Relaxed point defects in AlCdSbTe (Pca21)

Each is one defect in a periodic cell, named by the atoms that it adds and removes. Nearby atoms may have rearranged, and its site needn't be the most stable one. Unless it was free, the lattice is the bulk crystal's, which may come from another functional.

Sb in place of one Te atom (Al24Cd24Sb25Te23, charge -1), relaxed in r2SCAN+rVV10:
96
Lattice="-7.7079 -8.9658 -7.3094 -7.7079 8.9658 -7.3094 15.4158 0 -7.3094" pbc="T T T"
Sb 0.731 1.002 -19.3
Al -0.645 -1.034 -18.321
Al -4.509 1.046 -18.32
Al 3.201 1.054 -18.33
Cd 3.223 -3.142 -18.219
Sb -8.461 -0.987 -15.653
Sb -0.747 -0.99 -15.654
Sb -4.607 1.001 -15.653
Sb 3.104 1 -15.658
Te -4.368 -3.309 -15.393
Te 3.345 -3.306 -15.383
Te -0.512 3.305 -15.394
Te 3.357 5.66 -15.388
Al -10.926 -1.028 -14.662
Al -3.21 -1.033 -14.668
Al 4.51 -1.027 -14.661
Al -7.066 1.048 -14.664
Al 0.642 1.05 -14.662
Cd 4.498 -5.822 -14.569
Cd -7.087 -3.132 -14.562
Cd 0.626 -3.135 -14.568
Cd -3.215 3.146 -14.579
Cd 4.475 3.154 -14.578
Cd 0.627 5.826 -14.597
Sb 0.737 -7.979 -11.995
Sb -10.824 -0.993 -12
Sb -3.108 -0.994 -12.005
Sb 4.6 -0.976 -11.995
Sb -6.957 0.994 -12.002
Sb 0.735 0.994 -11.994
Sb 8.44 0.989 -11.994
Sb 4.596 7.977 -11.994
Te -3.348 -5.651 -11.744
Te 4.357 -5.668 -11.733
Te -7.205 -3.314 -11.738
Te 0.512 -3.317 -11.734
Sb 8.2 -3.331 -11.726
Te -11.05 3.327 -11.727
Te -3.361 3.314 -11.738
Te 4.358 3.316 -11.734
Te 0.504 5.649 -11.746
Te 8.21 5.652 -11.734
Cd 7.125 -5.731 -10.962
Al 7.077 -1.095 -11.019
Al -8.362 -1.033 -11.009
Al -0.649 -1.045 -11.005
Al -4.502 1.036 -11.001
Al 3.198 1.04 -11.013
Al 10.908 1.025 -11.019
Al -0.655 7.918 -11.01
Cd -0.633 -5.826 -10.918
Cd -4.483 -3.138 -10.914
Cd 3.246 -3.146 -10.933
Cd 10.805 -3.13 -10.937
Cd -8.351 3.129 -10.921
Cd -0.642 3.144 -10.924
Cd 7.079 3.136 -10.923
Cd -4.495 5.823 -10.912
Cd 3.221 5.825 -10.923
Sb -8.447 -1.005 -8.356
Sb -4.61 -7.955 -8.337
Sb -0.755 -0.988 -8.34
Sb 6.953 -0.98 -8.344
Sb -4.607 0.992 -8.336
Sb 3.102 0.996 -8.345
Sb 10.812 1.003 -8.346
Te -8.209 -5.64 -8.1
Te -0.517 -5.646 -8.082
Te -4.374 -3.304 -8.1
Te 3.343 -3.309 -8.087
Te -8.217 3.314 -8.086
Te -0.513 3.32 -8.085
Te 7.2 3.319 -8.082
Te -4.368 5.66 -8.079
Al 12.2 -1.039 -7.352
Al 0.642 1.044 -7.355
Al 8.348 1.038 -7.352
Al -7.078 -7.912 -7.345
Cd 0.625 -3.133 -7.258
Al -3.216 -1.047 -7.339
Al 4.502 -1.035 -7.35
Al -7.076 1.032 -7.349
Cd -3.233 3.142 -7.263
Cd 4.482 3.141 -7.27
Cd -7.094 5.83 -7.261
Cd -3.241 -5.801 -7.249
Cd -7.088 -3.119 -7.135
Sb -3.109 -1.017 -4.677
Sb 4.588 -0.998 -4.683
Sb 0.75 0.996 -4.692
Te 0.5 -3.316 -4.425
Te -3.354 3.312 -4.431
Al -0.654 -1.033 -3.702
Al 3.206 1.044 -3.692
Cd -0.64 3.132 -3.605
Sb -0.75 -0.985 -1.034

Cd in place of one Al atom (Al23Cd25Sb24Te24, charge -1), relaxed in r2SCAN+rVV10:
96
Lattice="-7.7079 -8.9658 -7.3094 -7.7079 8.9658 -7.3094 15.4158 0 -7.3094" pbc="T T T"
Sb 0.747 1.004 -19.222
Al -0.642 -1.021 -18.303
Al -4.496 1.037 -18.343
Al 3.196 1.044 -18.293
Cd 3.215 -3.13 -18.246
Sb -8.429 -1.006 -15.671
Sb -4.607 0.994 -15.673
Sb -0.771 -0.992 -15.643
Sb 3.116 1.009 -15.633
Te -4.349 -3.312 -15.415
Te 3.301 -3.285 -15.407
Te -0.534 3.321 -15.368
Te 3.284 5.634 -15.402
Al -10.894 -1.012 -14.699
Al -3.223 -1.034 -14.66
Al 4.494 -1.036 -14.669
Al -7.065 1.046 -14.684
Al 0.639 1.044 -14.68
Cd 4.477 -5.794 -14.608
Cd -7.061 -3.143 -14.588
Cd 0.604 -3.127 -14.567
Cd -3.244 3.139 -14.578
Cd 4.486 3.161 -14.576
Cd 0.591 5.832 -14.571
Sb 0.744 -7.973 -12.016
Sb -10.827 -0.981 -12.022
Sb -3.121 -0.993 -11.999
Sb 4.6 -0.997 -12.006
Sb -6.974 0.999 -12.018
Sb 0.744 0.995 -12.013
Sb 8.448 0.998 -12.014
Sb 4.613 7.978 -12.033
Te 4.355 -5.651 -11.76
Te -3.348 -5.636 -11.785
Te -7.202 -3.306 -11.768
Te 8.208 -3.313 -11.757
Te -11.064 3.315 -11.757
Te 8.206 5.667 -11.759
Te 0.498 -3.313 -11.738
Te -3.359 3.319 -11.744
Te 4.36 3.324 -11.739
Te 0.506 5.649 -11.741
Al -8.369 -1.038 -11.029
Al -0.653 -1.034 -11.02
Al 7.066 -1.043 -11.026
Al -4.516 1.046 -11.024
Al 3.207 1.044 -11.024
Al 10.913 1.044 -11.024
Al -0.65 7.925 -11.024
Cd -0.645 -5.833 -10.935
Cd 7.069 -5.825 -10.899
Cd -4.495 -3.144 -10.918
Cd 3.223 -3.149 -10.936
Cd 10.928 -3.142 -10.929
Cd -8.354 3.146 -10.936
Cd -0.639 3.136 -10.932
Cd 7.085 3.157 -10.942
Cd -4.491 5.839 -10.92
Cd 3.229 5.848 -10.938
Sb -4.512 -7.959 -8.406
Sb -8.467 -0.956 -8.364
Sb -0.756 -0.977 -8.357
Sb 6.958 -0.979 -8.364
Sb -4.613 1.01 -8.363
Sb 3.091 0.997 -8.36
Sb 10.816 1 -8.357
Te -0.477 -5.632 -8.109
Te -8.299 -5.514 -8.142
Te -4.375 -3.312 -8.09
Te 3.353 -3.308 -8.104
Te -8.217 3.322 -8.099
Te -0.514 3.318 -8.097
Te 7.206 3.319 -8.105
Te -4.371 5.677 -8.093
Cd -7.071 -7.941 -7.367
Al 12.187 -1.07 -7.396
Al -3.229 -1.034 -7.384
Al 4.499 -1.034 -7.38
Al 8.357 1.047 -7.373
Al -7.074 1.058 -7.37
Cd -3.199 -5.827 -7.291
Cd -7.112 -3.114 -7.289
Cd 0.635 -3.121 -7.289
Al 0.636 1.048 -7.343
Cd 4.488 3.141 -7.298
Cd -3.242 3.164 -7.291
Cd -7.11 5.851 -7.292
Sb -3.128 -0.994 -4.727
Sb 4.604 -1 -4.724
Sb 0.743 0.99 -4.679
Te 0.514 -3.329 -4.469
Te -3.365 3.319 -4.462
Al -0.671 -1.069 -3.732
Al 3.235 1.043 -3.723
Cd -0.646 3.147 -3.611
Sb -0.828 -1.068 -1.113

One Cd vacancy (Al24Cd23Sb24Te24, charge -2), relaxed in r2SCAN+rVV10:
95
Lattice="-7.7079 -8.9658 -7.3094 -7.7079 8.9658 -7.3094 15.4158 0 -7.3094" pbc="T T T"
Sb 0.73 1.029 -19.312
Al -0.636 -1.016 -18.323
Al -4.485 1.067 -18.321
Al 3.202 1.062 -18.338
Cd 3.256 -3.138 -18.21
Sb -0.745 -0.985 -15.65
Sb 3.129 0.99 -15.664
Sb -8.456 -0.976 -15.649
Sb -4.606 1.011 -15.649
Te -4.364 -3.297 -15.388
Te 3.375 -3.295 -15.373
Te -0.498 3.321 -15.404
Te 3.335 5.67 -15.427
Al 4.637 -1.015 -14.723
Al 0.668 1.05 -14.675
Cd 4.635 -5.806 -14.622
Cd 0.663 -3.128 -14.581
Al -10.921 -0.995 -14.644
Al -3.207 -1.022 -14.646
Al -7.071 1.06 -14.641
Cd -3.212 3.16 -14.583
Cd 4.479 3.164 -14.6
Cd 0.632 5.831 -14.572
Cd -7.091 -3.122 -14.533
Sb 0.752 -7.959 -11.999
Te 8.188 -3.275 -12.018
Sb -10.794 -0.977 -11.979
Sb -3.126 -1.004 -11.979
Sb 4.627 -0.977 -12.025
Sb -6.977 0.992 -11.976
Sb 0.751 0.999 -12.001
Sb 8.449 0.974 -12.016
Sb 4.6 7.979 -12.004
Te 4.391 -5.646 -11.752
Te -11.071 3.34 -11.768
Te -3.365 -5.627 -11.725
Te -7.217 -3.293 -11.732
Te 0.51 -3.304 -11.74
Te -3.349 3.322 -11.741
Te 4.365 3.322 -11.746
Te 0.511 5.662 -11.731
Te 8.228 5.663 -11.73
Cd 7.166 -5.675 -10.962
Cd 10.78 -3.139 -10.981
Al 7.102 -1.117 -11.032
Al -0.655 -1.031 -11.003
Al -4.512 1.047 -10.989
Al 3.223 1.032 -11.015
Al 10.914 1.036 -11.026
Al -0.648 7.94 -11.005
Cd -0.643 -5.814 -10.916
Cd 3.253 -3.131 -10.949
Al -8.364 -1.019 -10.868
Cd -8.373 3.145 -10.923
Cd -0.631 3.142 -10.916
Cd 7.098 3.125 -10.939
Cd -4.485 5.834 -10.904
Cd 3.235 5.83 -10.913
Cd -4.513 -3.119 -10.782
Cd -8.308 -5.808 -10.748
Sb 6.972 -0.987 -8.353
Sb -4.607 -7.927 -8.323
Sb -0.766 -0.978 -8.335
Sb -4.61 1 -8.325
Sb 3.099 1.007 -8.34
Sb 10.841 1.039 -8.347
Sb -8.288 -1.291 -8.233
Te -0.533 -5.641 -8.077
Te 3.342 -3.297 -8.095
Te -8.207 3.28 -8.081
Te -0.51 3.328 -8.085
Te 7.202 3.322 -8.088
Te -4.356 5.678 -8.067
Te -8.07 -5.499 -7.977
Te -4.634 -3.239 -7.99
Al -7.111 -7.854 -7.379
Al -3.259 -1.107 -7.38
Al 4.51 -1.028 -7.357
Al 12.2 -1.028 -7.371
Al -7.12 0.919 -7.397
Al 8.372 1.046 -7.363
Cd -3.319 -5.639 -7.346
Cd 0.612 -3.129 -7.265
Al 0.633 1.051 -7.333
Cd 4.485 3.153 -7.252
Cd -7.099 5.805 -7.269
Cd -3.238 3.142 -7.244
Sb -3.127 -1.019 -4.697
Sb 4.595 -0.981 -4.688
Sb 0.726 1.022 -4.663
Te 0.507 -3.304 -4.425
Te -3.308 3.312 -4.405
Al -0.672 -1.031 -3.698
Al 3.196 1.053 -3.678
Sb -0.743 -0.988 -1.028
